Relaxed crystal structures

Cs6InAs3 (P21/m), relaxed in PBE:
{"group": "P2_1/m", "cell": {"a": 10.827, "b": 6.465, "c": 12.458, "beta": 101.62}, "sites": [["Cs", "2e", 0.0314, 0.25, 0.0732], ["Cs", "2e", 0.0699, 0.25, 0.4719], ["Cs", "2e", 0.3634, 0.25, 0.9799], ["Cs", "2e", 0.377, 0.25, 0.3199], ["Cs", "2e", 0.4256, 0.25, 0.6341], ["Cs", "2e", 0.7604, 0.25, 0.2299], ["In", "2e", 0.8272, 0.25, 0.7223], ["As", "2e", 0.075, 0.25, 0.7755], ["As", "2e", 0.6865, 0.25, 0.8781], ["As", "2e", 0.7127, 0.25, 0.5113]]}

BaIn2Te4 (Cccm), relaxed in PBE:
{"group": "Cccm", "cell": {"a": 7.262, "b": 12.283, "c": 12.404}, "sites": [["Ba", "4a", 0, 0, 0.25], ["In", "8l", 0.002, 0.2637, 0], ["Te", "8k", 0.25, 0.25, 0.1776], ["Te", "8l", 0.7721, 0.0728, 0]]}

Cs6InSb3 (P21/m), relaxed in PBE:
{"group": "P2_1/m", "cell": {"a": 11.37, "b": 6.673, "c": 13.124, "beta": 101.39}, "sites": [["Cs", "2e", 0.0365, 0.25, 0.0756], ["Cs", "2e", 0.0622, 0.25, 0.4617], ["Cs", "2e", 0.3657, 0.25, 0.98], ["Cs", "2e", 0.377, 0.25, 0.3234], ["Cs", "2e", 0.4182, 0.25, 0.6336], ["Cs", "2e", 0.7551, 0.25, 0.2229], ["In", "2e", 0.8242, 0.25, 0.7216], ["Sb", "2e", 0.076, 0.25, 0.7739], ["Sb", "2e", 0.6817, 0.25, 0.8799], ["Sb", "2e", 0.7111, 0.25, 0.5082]]}

Hf2Pt2InSb (I-42d), relaxed in PBE:
{"group": "I-42d", "cell": {"a": 6.385, "c": 12.814}, "sites": [["In", "4a", 0, 0, 0], ["Sb", "4b", 0, 0, 0.5], ["Hf", "8c", 0, 0, 0.2452], ["Pt", "8d", 0.2551, 0.25, 0.125]]}

Hf2Pd2InSb (I-42d), relaxed in PBE:
{"group": "I-42d", "cell": {"a": 6.36, "c": 12.78}, "sites": [["In", "4a", 0, 0, 0], ["Sb", "4b", 0, 0, 0.5], ["Hf", "8c", 0, 0, 0.2449], ["Pd", "8d", 0.2568, 0.25, 0.125]]}

Zr2Pt2InSb (I-42d), relaxed in PBE:
{"group": "I-42d", "cell": {"a": 6.408, "c": 12.863}, "sites": [["In", "4a", 0, 0, 0], ["Sb", "4b", 0, 0, 0.5], ["Zr", "8c", 0, 0, 0.2455], ["Pt", "8d", 0.2548, 0.25, 0.125]]}

Cs2KInBi2 (Ibam), relaxed in PBE:
{"group": "Ibam", "cell": {"a": 8.372, "b": 17.381, "c": 7.866}, "sites": [["In", "4a", 0, 0, 0.25], ["K", "4b", 0.5, 0, 0.25], ["Bi", "8j", 0.1985, 0.0953, 0], ["Cs", "8j", 0.7657, 0.1701, 0]]}

Cs2LiInBi2 (Ibam), relaxed in PBE:
{"group": "Ibam", "cell": {"a": 7.307, "b": 18.059, "c": 7.379}, "sites": [["In", "4a", 0, 0, 0.25], ["Li", "4b", 0.5, 0, 0.25], ["Bi", "8j", 0.2415, 0.0913, 0], ["Cs", "8j", 0.7428, 0.1675, 0]]}

Zr2Pt2InBi (I-42d), relaxed in PBE:
{"group": "I-42d", "cell": {"a": 6.477, "c": 12.985}, "sites": [["In", "4a", 0, 0, 0], ["Bi", "4b", 0, 0, 0.5], ["Zr", "8c", 0, 0, 0.2449], ["Pt", "8d", 0.2445, 0.25, 0.125]]}

Nb2Ir2InSb (I-42d), relaxed in PBE:
{"group": "I-42d", "cell": {"a": 6.23, "c": 12.485}, "sites": [["In", "4a", 0, 0, 0], ["Sb", "4b", 0, 0, 0.5], ["Nb", "8c", 0, 0, 0.2465], ["Ir", "8d", 0.2587, 0.25, 0.125]]}

Ta2Ir2InSb (I-42d), relaxed in PBE:
{"group": "I-42d", "cell": {"a": 6.226, "c": 12.479}, "sites": [["In", "4a", 0, 0, 0], ["Sb", "4b", 0, 0, 0.5], ["Ta", "8c", 0, 0, 0.2462], ["Ir", "8d", 0.2587, 0.25, 0.125]]}

Zr3Pt3In2Te (Imm2), relaxed in PBE:
{"group": "Imm2", "cell": {"a": 4.558, "b": 13.665, "c": 6.409}, "sites": [["Te", "2a", 0, 0, 0], ["In", "4d", 0, 0.335, -0.0105], ["Zr", "2a", 0, 0, 0.5025], ["Zr", "4d", 0, 0.3257, 0.4865], ["Pt", "4d", 0, 0.1663, 0.2408], ["Pt", "2b", 0, 0.5, 0.2471]]}
